Relaxed surfaces of MnTi2O6 (Pnnm)

Miller indices refer to the conventional cell with roughly a = 13.6 Å, b = 4.5 Å, c = 2.9 Å. A slab's termination, or an adsorbate's site, needn't be the most stable one. Unless it was free, the lattice is the bulk crystal's, which may come from another functional.

A (310) slab (16 Mn, 96 O and 32 Ti atoms), relaxed in r2SCAN:
144
Lattice="2.9238 0 0 0 38.4685 0 0 0 26.9535" pbc="T T F"
O 0 6.446 7.313
O 0 25.68 7.312
O 0 0.013 7.387
O 0 12.783 7.405
O 0 19.247 7.387
O 0 32.017 7.405
Ti 1.462 6.412 8.389
Ti 1.462 25.647 8.388
Mn 1.462 0.006 8.469
O 1.462 1.935 8.524
O 1.462 4.37 8.465
O 1.462 8.437 8.537
Ti 1.462 12.828 8.481
O 1.462 14.877 8.464
O 1.462 17.316 8.504
Mn 1.462 19.24 8.468
O 1.462 21.17 8.523
O 1.462 23.604 8.465
O 1.462 27.671 8.537
Ti 1.462 32.062 8.481
O 1.462 34.111 8.464
O 1.462 36.55 8.505
O 1.462 10.789 8.562
O 1.462 30.023 8.562
Ti 0 3.163 8.844
Mn 0 9.616 8.785
Ti 0 16.082 8.829
Ti 0 22.398 8.843
Mn 0 28.85 8.784
Ti 0 35.316 8.83
O 0 0.009 9.835
O 0 19.243 9.835
O 0 6.371 9.857
O 0 12.869 9.921
O 0 25.605 9.857
O 0 32.103 9.921
O 0 9.613 10.541
O 0 28.847 10.54
O 0 16.039 10.637
O 0 35.274 10.637
O 0 3.201 10.657
O 0 22.435 10.657
Ti 0 0.03 11.662
Ti 0 6.377 11.691
Mn 0 12.835 11.716
Ti 0 19.264 11.662
Ti 0 25.611 11.69
Mn 0 32.069 11.716
O 1.462 11.62 11.793
O 1.462 14.069 11.833
O 1.462 26.881 11.85
O 1.462 30.855 11.793
O 1.462 33.304 11.833
O 1.462 1.303 11.867
O 1.462 5.085 11.883
O 1.462 7.646 11.85
Ti 1.462 9.628 11.929
O 1.462 17.988 11.859
O 1.462 20.537 11.866
O 1.462 24.32 11.882
Ti 1.462 28.862 11.929
O 1.462 37.223 11.86
Mn 1.462 3.208 11.963
Ti 1.462 16.017 12.026
Mn 1.462 22.442 11.962
Ti 1.462 35.251 12.027
O 0 3.194 13.103
O 0 9.654 13.077
O 0 22.428 13.103
O 0 28.888 13.077
O 0 16.017 13.207
O 0 35.251 13.207
O 0 12.837 13.747
O 0 32.072 13.747
O 0 6.426 13.852
O 0 19.2 13.877
O 0 25.66 13.851
O 0 38.434 13.877
Ti 1.462 12.838 14.928
Ti 1.462 32.072 14.928
Mn 1.462 6.412 14.993
Ti 1.462 19.227 15.025
Mn 1.462 25.647 14.992
Ti 1.462 38.461 15.025
O 1.462 1.973 15.105
O 1.462 4.534 15.072
O 1.462 8.317 15.088
O 1.462 10.866 15.095
O 1.462 14.785 15.121
O 1.462 21.208 15.104
O 1.462 23.769 15.072
O 1.462 27.551 15.088
O 1.462 30.1 15.095
O 1.462 34.019 15.121
Mn 0 16.019 15.238
O 1.462 17.234 15.161
Mn 0 35.254 15.239
O 1.462 36.468 15.161
Ti 0 3.243 15.264
Ti 0 9.59 15.293
Ti 0 22.478 15.264
Ti 0 28.824 15.292
O 0 6.419 16.298
O 0 12.815 16.317
O 0 25.653 16.298
O 0 32.049 16.317
O 0 0.007 16.414
O 0 19.241 16.413
O 0 15.986 17.032
O 0 35.22 17.033
O 0 3.249 17.098
O 0 9.611 17.12
O 0 22.484 17.097
O 0 28.845 17.12
Ti 0 6.457 18.112
Ti 0 12.772 18.125
Ti 0 25.691 18.111
Ti 0 32.006 18.125
Mn 0 0.004 18.17
Mn 0 19.238 18.169
O 1.462 1.183 18.417
O 1.462 7.685 18.432
O 1.462 11.538 18.45
O 1.462 18.066 18.391
O 1.462 20.417 18.417
O 1.462 26.919 18.431
O 1.462 30.773 18.45
O 1.462 37.3 18.391
O 1.462 5.25 18.49
Mn 1.462 9.614 18.486
O 1.462 13.977 18.49
Ti 1.462 16.026 18.473
O 1.462 24.484 18.49
Mn 1.462 28.848 18.486
O 1.462 33.212 18.49
Ti 1.462 35.26 18.473
Ti 1.462 3.208 18.567
Ti 1.462 22.442 18.566
O 0 16.072 19.549
O 0 35.306 19.549
O 0 3.172 19.642
O 0 9.608 19.568
O 0 22.406 19.642
O 0 28.842 19.568

A (100) slab (4 Mn, 24 O and 8 Ti atoms), relaxed in r2SCAN:
36
Lattice="2.9238 0 0 0 9.0657 0 0 0 27.7528" pbc="T T F"
O 1.462 0.603 7.279
O 1.462 5.135 7.279
Ti 0 0.127 8.278
Ti 0 4.66 8.278
O 1.462 3.51 9.07
O 1.462 8.043 9.07
O 0 1.403 9.623
O 0 5.936 9.623
Mn 1.462 2.329 10.457
Mn 1.462 6.862 10.457
O 0 3.186 11.288
O 0 7.719 11.288
O 1.462 0.97 11.832
O 1.462 5.503 11.832
Ti 0 0.067 12.713
Ti 0 4.6 12.713
O 1.462 3.669 13.585
O 1.462 8.202 13.585
O 0 1.403 14.168
O 0 5.936 14.168
Ti 1.462 2.333 15.04
Ti 1.462 6.866 15.04
O 0 3.237 15.92
O 0 7.769 15.92
O 1.462 0.92 16.465
O 1.462 5.452 16.465
Mn 0 0.062 17.296
Mn 0 4.595 17.296
O 1.462 3.67 18.13
O 1.462 8.202 18.13
O 0 1.244 18.683
O 0 5.776 18.683
Ti 1.462 2.393 19.475
Ti 1.462 6.926 19.475
O 0 2.869 20.474
O 0 7.401 20.474
